Relaxed crystal structures

Lu5CuPb3 (P63/mcm), relaxed in r2SCAN:
{"group": "P6_3/mcm", "cell": {"a": 8.945, "c": 6.501}, "sites": [["Lu", "4d", "1/3", "2/3", 0], ["Lu", "6g", 0.2508, 0, 0.25], ["Pb", "6g", 0.6091, 0, 0.25], ["Cu", "2b", 0, 0, 0]]}

Lu5Bi3 (P63/mcm), relaxed in r2SCAN:
{"group": "P6_3/mcm", "cell": {"a": 8.938, "c": 6.212}, "sites": [["Lu", "4d", "1/3", "2/3", 0], ["Lu", "6g", 0.2429, 0, 0.25], ["Bi", "6g", 0.6114, 0, 0.25]]}

La2Lu3Pb3 (P63/mcm), relaxed in r2SCAN:
{"group": "P6_3/mcm", "cell": {"a": 9.168, "c": 6.762}, "sites": [["La", "4d", "1/3", "2/3", 0], ["Lu", "6g", 0.2306, 0, 0.25], ["Pb", "6g", 0.6182, 0, 0.25]]}

Ca2Lu3Bi3 (P63/mcm), relaxed in r2SCAN:
{"group": "P6_3/mcm", "cell": {"a": 9.03, "c": 6.452}, "sites": [["Ca", "4d", "1/3", "2/3", 0], ["Lu", "6g", 0.2295, 0, 0.25], ["Bi", "6g", 0.6119, 0, 0.25]]}

Gd2Lu3Pb3 (P63/mcm), relaxed in r2SCAN:
{"group": "P6_3/mcm", "cell": {"a": 8.973, "c": 6.535}, "sites": [["Gd", "4d", "1/3", "2/3", 0], ["Lu", "6g", 0.2356, 0, 0.25], ["Pb", "6g", 0.6108, 0, 0.25]]}

LuBi (P63/mmc), relaxed in r2SCAN:
{"group": "P6_3/mmc", "cell": {"a": 4.384, "c": 7.328}, "sites": [["Lu", "2a", 0, 0, 0], ["Bi", "2c", "1/3", "2/3", 0.25]]}

Lu2ScBi3 (P63/mcm), relaxed in r2SCAN:
{"group": "P6_3/mcm", "cell": {"a": 7.512, "c": 7.252}, "sites": [["Lu", "4d", "1/3", "2/3", 0], ["Sc", "2b", 0, 0, 0], ["Bi", "6g", 0.3253, 0, 0.25]]}

Lu2AlBi3 (P63/mcm), relaxed in r2SCAN:
{"group": "P6_3/mcm", "cell": {"a": 7.664, "c": 7.584}, "sites": [["Lu", "4d", "1/3", "2/3", 0], ["Al", "2a", 0, 0, 0.25], ["Bi", "6g", 0.3513, 0, 0.25]]}

LaLu2Bi3 (P63/mcm), relaxed in r2SCAN:
{"group": "P6_3/mcm", "cell": {"a": 7.743, "c": 7.618}, "sites": [["Lu", "4d", "1/3", "2/3", 0], ["La", "2b", 0, 0, 0], ["Bi", "6g", 0.3507, 0, 0.25]]}

Lu2MgBi3 (P63/mcm), relaxed in r2SCAN:
{"group": "P6_3/mcm", "cell": {"a": 7.499, "c": 7.363}, "sites": [["Lu", "4d", "1/3", "2/3", 0], ["Mg", "2b", 0, 0, 0], ["Bi", "6g", 0.3339, 0, 0.25]]}

Lu2YBi3 (P63/mcm), relaxed in r2SCAN:
{"group": "P6_3/mcm", "cell": {"a": 7.625, "c": 7.422}, "sites": [["Lu", "4d", "1/3", "2/3", 0], ["Y", "2b", 0, 0, 0], ["Bi", "6g", 0.3383, 0, 0.25]]}
